Relaxed structures from a DFT study of these cases:
- MoCl5 adsorbed on bare WC(0001), ending in W
- the reaction MoCl5 → MoCl4* + Cl* on bare WC(0001), ending in W

They can include metastable forms and reference structures, such as a clean host or a free molecule. Learned potentials proposed many of the starting structures, and made any amorphous part.

A slab (C36Cl5MoW48, net moment 1.6 μB), relaxed in r2SCAN+rVV10 with the first 36 atoms held:
90
Lattice="10.0706 0 0 -5.0353 8.7213 0 0 0 27.5" pbc="T T F"
W 0 0 6
W 5.035 0 6
W 2.518 1.454 6
W 7.553 1.454 6
W 0 2.907 6
W 5.035 2.907 6
W -2.518 4.361 6
W 2.518 4.361 6
W 0 5.814 6
W 5.035 5.814 6
W -2.518 7.268 6
W 2.518 7.268 6
C 1.678 0 7.416
C 6.714 0 7.416
C -0.839 1.454 7.416
C 4.196 1.454 7.416
C 1.678 2.907 7.416
C 6.714 2.907 7.416
C -0.839 4.361 7.416
C 4.196 4.361 7.416
C -3.357 5.814 7.416
C 1.678 5.814 7.416
C -0.839 7.268 7.416
C 4.196 7.268 7.416
W 0 0 8.833
W 5.035 0 8.833
W 2.518 1.454 8.833
W 7.553 1.454 8.833
W 0 2.907 8.833
W 5.035 2.907 8.833
W -2.518 4.361 8.833
W 2.518 4.361 8.833
W 0 5.814 8.833
W 5.035 5.814 8.833
W -2.518 7.268 8.833
W 2.518 7.268 8.833
C 6.713 0 10.25
C -0.839 4.36 10.25
C 1.678 0 10.264
C -0.837 1.453 10.253
C 4.192 1.454 10.262
C 1.681 2.904 10.262
C 6.71 2.906 10.252
C 4.194 4.358 10.253
C -3.355 5.82 10.252
C 1.679 5.811 10.252
C -0.841 7.27 10.253
C 4.2 7.272 10.252
W 0.007 0.003 11.68
W 2.518 1.455 11.69
W 7.553 1.451 11.66
W -0.005 2.906 11.67
W 5.031 2.904 11.673
W -2.521 4.366 11.656
W 2.517 4.355 11.673
W -0.003 5.813 11.66
W 5.037 5.817 11.658
W -2.519 7.275 11.68
W 2.524 7.267 11.655
W 0.001 8.717 11.67
C 4.206 1.439 13.131
C 9.233 1.448 13.107
C 1.66 2.909 13.131
C 6.714 2.905 13.087
C -0.849 4.368 13.085
C 4.198 4.365 13.105
C -3.358 5.831 13.087
C 1.676 5.814 13.087
C -0.845 7.267 13.107
C 4.211 7.275 13.087
C 1.69 8.717 13.085
C -3.362 8.713 13.161
W 7.57 1.467 14.434
W 7.534 4.344 14.422
W 0.003 5.836 14.434
W 5.025 5.797 14.426
W 2.513 7.243 14.422
W 2.523 1.463 14.524
W -0.096 2.939 14.456
W 5.076 2.948 14.478
W 2.532 4.417 14.477
W -2.532 7.214 14.544
W 0.075 8.655 14.456
W 4.996 8.682 14.544
Cl 4.394 1.374 16.332
Cl 1.51 3.04 16.331
Mo 1.836 0.275 16.747
Cl -2.417 6.805 17.029
Cl 4.583 8.575 17.029
Cl 2.214 0.94 18.972

A slab (C36Cl5MoW48, net moment 2.4 μB), relaxed in r2SCAN+rVV10 with the first 36 atoms held:
90
Lattice="10.0706 0 0 -5.0353 8.7213 0 0 0 27.5" pbc="T T F"
W 0 0 6
W 5.035 0 6
W 2.518 1.454 6
W 7.553 1.454 6
W 0 2.907 6
W 5.035 2.907 6
W -2.518 4.361 6
W 2.518 4.361 6
W 0 5.814 6
W 5.035 5.814 6
W -2.518 7.268 6
W 2.518 7.268 6
C 1.678 0 7.416
C 6.714 0 7.416
C -0.839 1.454 7.416
C 4.196 1.454 7.416
C 1.678 2.907 7.416
C 6.714 2.907 7.416
C -0.839 4.361 7.416
C 4.196 4.361 7.416
C -3.357 5.814 7.416
C 1.678 5.814 7.416
C -0.839 7.268 7.416
C 4.196 7.268 7.416
W 0 0 8.833
W 5.035 0 8.833
W 2.518 1.454 8.833
W 7.553 1.454 8.833
W 0 2.907 8.833
W 5.035 2.907 8.833
W -2.518 4.361 8.833
W 2.518 4.361 8.833
W 0 5.814 8.833
W 5.035 5.814 8.833
W -2.518 7.268 8.833
W 2.518 7.268 8.833
C 1.675 0.001 10.251
C 6.716 0.004 10.265
C 4.2 1.457 10.255
C 9.227 1.453 10.266
C 1.676 2.908 10.252
C 6.714 2.905 10.269
C -0.842 4.359 10.256
C 4.201 4.358 10.253
C -3.355 5.81 10.261
C 1.678 5.817 10.252
C -0.839 7.268 10.251
C 4.195 7.27 10.253
W 5.033 0.002 11.667
W 10.067 0.002 11.667
W 2.519 1.458 11.654
W 7.553 1.452 11.697
W 0.002 2.907 11.672
W 5.043 2.906 11.68
W 2.521 4.359 11.653
W 7.553 4.359 11.682
W -0.003 5.811 11.659
W 5.032 5.813 11.664
W -2.52 7.268 11.656
W 2.515 7.27 11.665
C 1.678 0.01 13.078
C -0.828 1.459 13.146
C 4.202 1.466 13.106
C 1.683 2.909 13.083
C 4.206 4.348 13.1
C -0.829 4.35 13.109
C 1.67 5.807 13.082
C 6.702 5.826 13.106
C -0.838 7.26 13.083
C 4.193 7.272 13.096
C 1.667 8.715 13.133
C 6.714 2.899 13.173
W 2.526 1.452 14.42
W 2.509 4.367 14.421
W 0.007 5.796 14.439
W 4.968 5.832 14.443
W -2.488 7.338 14.441
W -0.075 8.697 14.444
W 4.996 2.917 14.54
W 0.057 2.959 14.471
W -2.51 4.383 14.514
W 2.529 7.189 14.459
W -4.989 8.687 14.456
W 7.553 1.441 14.557
Cl -0.596 1.401 16.319
Cl -3.43 5.992 16.268
Cl 1.565 8.551 16.274
Mo 7.17 3.081 16.711
Cl 4.861 2.914 17.057
Cl -1.622 3.663 18.569

A slab (C36Cl5MoW48, net moment 0.9 μB), relaxed in r2SCAN+rVV10 with the first 36 atoms held:
90
Lattice="10.0706 0 0 -5.0353 8.7213 0 0 0 27.5" pbc="T T F"
W 0 0 6
W 5.035 0 6
W 2.518 1.454 6
W 7.553 1.454 6
W 0 2.907 6
W 5.035 2.907 6
W -2.518 4.361 6
W 2.518 4.361 6
W 0 5.814 6
W 5.035 5.814 6
W -2.518 7.268 6
W 2.518 7.268 6
C 1.678 0 7.416
C 6.714 0 7.416
C -0.839 1.454 7.416
C 4.196 1.454 7.416
C 1.678 2.907 7.416
C 6.714 2.907 7.416
C -0.839 4.361 7.416
C 4.196 4.361 7.416
C -3.357 5.814 7.416
C 1.678 5.814 7.416
C -0.839 7.268 7.416
C 4.196 7.268 7.416
W 0 0 8.833
W 5.035 0 8.833
W 2.518 1.454 8.833
W 7.553 1.454 8.833
W 0 2.907 8.833
W 5.035 2.907 8.833
W -2.518 4.361 8.833
W 2.518 4.361 8.833
W 0 5.814 8.833
W 5.035 5.814 8.833
W -2.518 7.268 8.833
W 2.518 7.268 8.833
C 1.681 0.004 10.252
C 6.713 0.001 10.255
C 4.195 1.45 10.258
C 9.229 1.452 10.253
C 1.679 2.904 10.254
C 6.716 2.906 10.256
C -0.841 4.359 10.251
C 4.194 4.363 10.254
C -3.356 5.816 10.252
C 1.68 5.814 10.251
C -0.837 7.271 10.252
C 4.196 7.268 10.252
W 0 0.003 11.665
W 5.037 0.002 11.677
W 7.553 1.449 11.676
W 2.524 1.453 11.679
W 0 2.9 11.667
W 5.036 2.909 11.661
W -2.516 4.359 11.667
W 2.515 4.362 11.672
W 0.001 5.814 11.66
W 5.033 5.819 11.668
W -2.515 7.269 11.664
W 2.515 7.269 11.668
C 1.682 0.012 13.096
C 6.714 0.001 13.121
C 9.213 1.444 13.105
C 4.213 1.45 13.13
C 1.676 2.902 13.112
C 6.739 2.887 13.112
C -0.84 4.353 13.079
C 4.172 4.386 13.09
C -3.354 5.83 13.108
C 1.681 5.797 13.097
C -0.841 7.263 13.09
C 4.195 7.269 13.091
W -0.031 2.902 14.443
W 5.086 2.966 14.422
W -0.024 5.777 14.432
W 2.526 7.226 14.444
W -2.509 7.302 14.443
W -5.027 8.718 14.442
W 2.528 1.452 14.509
W -2.497 4.397 14.461
W 2.48 4.351 14.489
W 5.035 5.846 14.469
W 0.021 8.664 14.525
W 7.566 1.407 14.557
Cl 5.929 4.376 16.405
Mo 5.113 1.775 16.704
Cl 2.701 2.722 16.66
Cl 7.498 1.471 17.019
Cl -0.137 8.146 16.986
Cl 4.918 2.291 18.999

A slab (C36Cl5MoW48, net moment 0.9 μB), relaxed in r2SCAN+rVV10 with the first 36 atoms held:
90
Lattice="10.0706 0 0 -5.0353 8.7213 0 0 0 27.5" pbc="T T F"
W 0 0 6
W 5.035 0 6
W 2.518 1.454 6
W 7.553 1.454 6
W 0 2.907 6
W 5.035 2.907 6
W -2.518 4.361 6
W 2.518 4.361 6
W 0 5.814 6
W 5.035 5.814 6
W -2.518 7.268 6
W 2.518 7.268 6
C 1.678 0 7.416
C 6.714 0 7.416
C -0.839 1.454 7.416
C 4.196 1.454 7.416
C 1.678 2.907 7.416
C 6.714 2.907 7.416
C -0.839 4.361 7.416
C 4.196 4.361 7.416
C -3.357 5.814 7.416
C 1.678 5.814 7.416
C -0.839 7.268 7.416
C 4.196 7.268 7.416
W 0 0 8.833
W 5.035 0 8.833
W 2.518 1.454 8.833
W 7.553 1.454 8.833
W 0 2.907 8.833
W 5.035 2.907 8.833
W -2.518 4.361 8.833
W 2.518 4.361 8.833
W 0 5.814 8.833
W 5.035 5.814 8.833
W -2.518 7.268 8.833
W 2.518 7.268 8.833
C 1.678 2.909 10.25
C 6.72 0.005 10.266
C 4.199 1.453 10.25
C 9.224 1.453 10.265
C 6.718 2.905 10.268
C -0.841 4.358 10.256
C 4.198 4.361 10.26
C 1.68 5.817 10.254
C 6.709 5.811 10.26
C -0.84 7.27 10.252
C 4.194 7.269 10.257
C -3.36 8.72 10.252
W 2.517 1.452 11.649
W 10.065 0.003 11.671
W 7.552 1.455 11.704
W 0.002 2.909 11.665
W 5.036 2.903 11.669
W 2.521 4.362 11.661
W 7.553 4.358 11.677
W 0.004 5.814 11.655
W 5.035 5.817 11.672
W -2.521 7.269 11.657
W 2.521 7.271 11.673
W -0.001 8.716 11.663
C 4.193 1.426 13.066
C -0.84 1.459 13.148
C 1.679 2.897 13.078
C 6.714 2.914 13.148
C -0.81 4.359 13.082
C 4.191 4.371 13.113
C 1.67 5.815 13.089
C 6.699 5.825 13.116
C -0.837 7.269 13.088
C 4.191 7.266 13.107
C -3.351 8.718 13.075
C 6.713 0.005 13.155
W 4.973 0.005 14.444
W 2.529 1.433 14.42
W 0.063 2.947 14.447
W 2.452 4.344 14.445
W 0.002 5.81 14.44
W 4.972 2.875 14.476
W -2.492 4.419 14.497
W 5.032 5.863 14.482
W 2.516 7.216 14.463
W -2.495 7.298 14.452
W -4.978 8.663 14.459
W 7.524 1.516 14.591
Cl -0.644 1.44 16.255
Cl 1.585 8.592 16.283
Cl 4.175 4.477 16.363
Mo 6.397 3.439 16.524
Cl -1.602 5.973 16.455
Cl 7.375 2.526 18.403

A slab (C36Cl5MoW48), relaxed in r2SCAN+rVV10 with the first 36 atoms held:
90
Lattice="10.0706 0 0 -5.0353 8.7213 0 0 0 27.5" pbc="T T F"
W 0 0 6
W 5.035 0 6
W 2.518 1.454 6
W 7.553 1.454 6
W 0 2.907 6
W 5.035 2.907 6
W -2.518 4.361 6
W 2.518 4.361 6
W 0 5.814 6
W 5.035 5.814 6
W -2.518 7.268 6
W 2.518 7.268 6
C 1.678 0 7.416
C 6.714 0 7.416
C -0.839 1.454 7.416
C 4.196 1.454 7.416
C 1.678 2.907 7.416
C 6.714 2.907 7.416
C -0.839 4.361 7.416
C 4.196 4.361 7.416
C -3.357 5.814 7.416
C 1.678 5.814 7.416
C -0.839 7.268 7.416
C 4.196 7.268 7.416
W 0 0 8.833
W 5.035 0 8.833
W 2.518 1.454 8.833
W 7.553 1.454 8.833
W 0 2.907 8.833
W 5.035 2.907 8.833
W -2.518 4.361 8.833
W 2.518 4.361 8.833
W 0 5.814 8.833
W 5.035 5.814 8.833
W -2.518 7.268 8.833
W 2.518 7.268 8.833
C 6.718 0.005 10.25
C -0.84 1.459 10.258
C 4.195 1.454 10.251
C 1.675 2.912 10.263
C 6.716 2.908 10.263
C -0.836 4.358 10.269
C 4.193 4.359 10.258
C -3.354 5.811 10.261
C 1.677 5.808 10.255
C -0.84 7.263 10.252
C 4.196 7.27 10.252
C -3.356 8.72 10.252
W 0 8.718 11.65
W -0.002 0.008 11.659
W 2.515 1.448 11.66
W 7.556 1.459 11.67
W 0.004 2.909 11.693
W 5.034 2.906 11.667
W -2.513 4.36 11.682
W 2.519 4.36 11.682
W 0.006 5.809 11.678
W 5.033 5.815 11.658
W -2.515 7.262 11.664
W 2.516 7.274 11.651
C 6.717 0.004 13.082
C 4.181 1.431 13.057
C 9.224 1.45 13.128
C 1.688 2.916 13.146
C 6.714 2.91 13.127
C -0.812 4.363 13.138
C 4.213 4.353 13.11
C -3.354 5.814 13.12
C 1.688 5.806 13.111
C -0.848 7.269 13.098
C 4.169 7.303 13.059
C -3.358 8.718 13.087
W 2.574 1.396 14.44
W 5.011 5.872 14.439
W 2.498 7.274 14.427
W -0.008 8.694 14.414
W 5.014 8.712 14.442
W 7.529 1.395 14.484
W 5.057 2.847 14.476
W 0.004 2.861 14.52
W 2.595 4.409 14.492
W 7.493 4.374 14.533
W 0.04 5.88 14.478
W -2.536 7.333 14.464
Cl 1.81 2.826 16.271
Cl -0.84 4.433 16.258
Mo 5.813 4.44 16.442
Cl -4.087 7.118 16.515
Cl 6.144 1.907 16.642
Cl 6.7 4.572 18.61

A slab (C36Cl5MoW48, net moment 1.2 μB), relaxed in r2SCAN+rVV10 with the first 36 atoms held:
90
Lattice="10.0706 0 0 -5.0353 8.7213 0 0 0 27.5" pbc="T T F"
W 0 0 6
W 5.035 0 6
W 2.518 1.454 6
W 7.553 1.454 6
W 0 2.907 6
W 5.035 2.907 6
W -2.518 4.361 6
W 2.518 4.361 6
W 0 5.814 6
W 5.035 5.814 6
W -2.518 7.268 6
W 2.518 7.268 6
C 1.678 0 7.416
C 6.714 0 7.416
C -0.839 1.454 7.416
C 4.196 1.454 7.416
C 1.678 2.907 7.416
C 6.714 2.907 7.416
C -0.839 4.361 7.416
C 4.196 4.361 7.416
C -3.357 5.814 7.416
C 1.678 5.814 7.416
C -0.839 7.268 7.416
C 4.196 7.268 7.416
W 0 0 8.833
W 5.035 0 8.833
W 2.518 1.454 8.833
W 7.553 1.454 8.833
W 0 2.907 8.833
W 5.035 2.907 8.833
W -2.518 4.361 8.833
W 2.518 4.361 8.833
W 0 5.814 8.833
W 5.035 5.814 8.833
W -2.518 7.268 8.833
W 2.518 7.268 8.833
C 4.195 7.268 10.249
C 1.677 0.003 10.252
C 6.715 0.002 10.253
C -0.835 1.463 10.265
C 4.193 1.455 10.253
C 1.673 2.906 10.268
C 6.719 2.907 10.253
C -0.835 4.357 10.269
C 4.192 4.358 10.251
C -3.355 5.811 10.251
C 1.675 5.814 10.261
C -0.836 7.265 10.252
W 0.003 -0.001 11.663
W 5.035 0 11.656
W 2.515 1.455 11.674
W 7.56 1.459 11.669
W 0.003 2.91 11.71
W 5.037 2.901 11.658
W -2.514 4.357 11.67
W 2.512 4.362 11.671
W -0.002 5.818 11.683
W 5.031 5.807 11.65
W -2.519 7.266 11.653
W 2.516 7.272 11.66
C 6.712 0.004 13.088
C -0.823 1.462 13.145
C 4.193 1.457 13.091
C 6.714 2.9 13.097
C 4.205 4.34 13.075
C 1.66 5.842 13.118
C 6.71 5.816 13.08
C -0.845 7.271 13.093
C 4.196 7.263 13.076
C -3.365 8.705 13.082
C 1.689 2.887 13.159
C -0.832 4.365 13.168
W 5.047 0.009 14.42
W 5.043 2.905 14.448
W 5.053 5.815 14.419
W -2.546 7.27 14.416
W 2.551 7.302 14.446
W 5.057 8.637 14.437
W 2.577 1.415 14.524
W 7.488 1.431 14.461
W 2.58 4.357 14.47
W 7.463 4.367 14.46
W -0.036 5.888 14.499
W 0.047 2.892 14.608
Cl 9.169 1.276 16.274
Cl -1.037 4.474 16.279
Cl 1.786 5.906 16.305
Mo 2.254 3.039 16.613
Cl 2.65 0.74 16.999
Cl 1.014 3.394 18.565

A slab (C36Cl5MoW48, net moment 0.6 μB), relaxed in r2SCAN+rVV10 with the first 36 atoms held:
90
Lattice="10.0706 0 0 -5.0353 8.7213 0 0 0 27.5" pbc="T T F"
W 0 0 6
W 5.035 0 6
W 2.518 1.454 6
W 7.553 1.454 6
W 0 2.907 6
W 5.035 2.907 6
W -2.518 4.361 6
W 2.518 4.361 6
W 0 5.814 6
W 5.035 5.814 6
W -2.518 7.268 6
W 2.518 7.268 6
C 1.678 0 7.416
C 6.714 0 7.416
C -0.839 1.454 7.416
C 4.196 1.454 7.416
C 1.678 2.907 7.416
C 6.714 2.907 7.416
C -0.839 4.361 7.416
C 4.196 4.361 7.416
C -3.357 5.814 7.416
C 1.678 5.814 7.416
C -0.839 7.268 7.416
C 4.196 7.268 7.416
W 0 0 8.833
W 5.035 0 8.833
W 2.518 1.454 8.833
W 7.553 1.454 8.833
W 0 2.907 8.833
W 5.035 2.907 8.833
W -2.518 4.361 8.833
W 2.518 4.361 8.833
W 0 5.814 8.833
W 5.035 5.814 8.833
W -2.518 7.268 8.833
W 2.518 7.268 8.833
C 1.677 0.001 10.251
C 6.716 0.001 10.259
C 4.196 1.449 10.255
C 9.228 1.455 10.264
C 1.674 2.906 10.255
C 6.721 2.906 10.262
C -0.843 4.358 10.256
C 4.194 4.366 10.255
C -3.354 5.813 10.254
C 1.679 5.816 10.254
C -0.836 7.267 10.254
C 4.195 7.269 10.253
W 5.034 2.906 11.648
W 0 -0.001 11.666
W 2.515 1.451 11.662
W 7.553 1.454 11.691
W -0.002 2.907 11.678
W 2.513 4.366 11.661
W 7.553 4.356 11.678
W -0.001 5.814 11.663
W 5.036 5.819 11.665
W -2.511 7.265 11.659
W 2.517 7.273 11.672
W 0.004 8.717 11.671
C 1.691 0.004 13.075
C 4.198 1.418 13.106
C -0.833 1.455 13.133
C 1.672 2.911 13.106
C 6.703 2.908 13.133
C -0.859 4.36 13.113
C 4.18 4.402 13.083
C -3.349 5.814 13.099
C 1.681 5.818 13.094
C -0.823 7.276 13.098
C 4.204 7.256 13.1
C 1.661 8.714 13.131
W 4.968 2.903 14.378
W -0.003 5.801 14.438
W -2.491 7.3 14.427
W -4.975 8.665 14.45
W 2.51 1.446 14.452
W 7.509 1.428 14.544
W 0.008 2.956 14.477
W -2.547 4.416 14.516
W 2.501 4.371 14.453
W 5.075 5.839 14.478
W 2.529 7.234 14.456
W 0.025 8.678 14.55
Cl -0.715 1.384 16.235
Cl 3.371 2.825 16.409
Mo 5.971 2.212 16.62
Cl 6.2 4.75 16.672
Cl 5.122 0.019 17.087
Cl 7.395 2.36 18.45
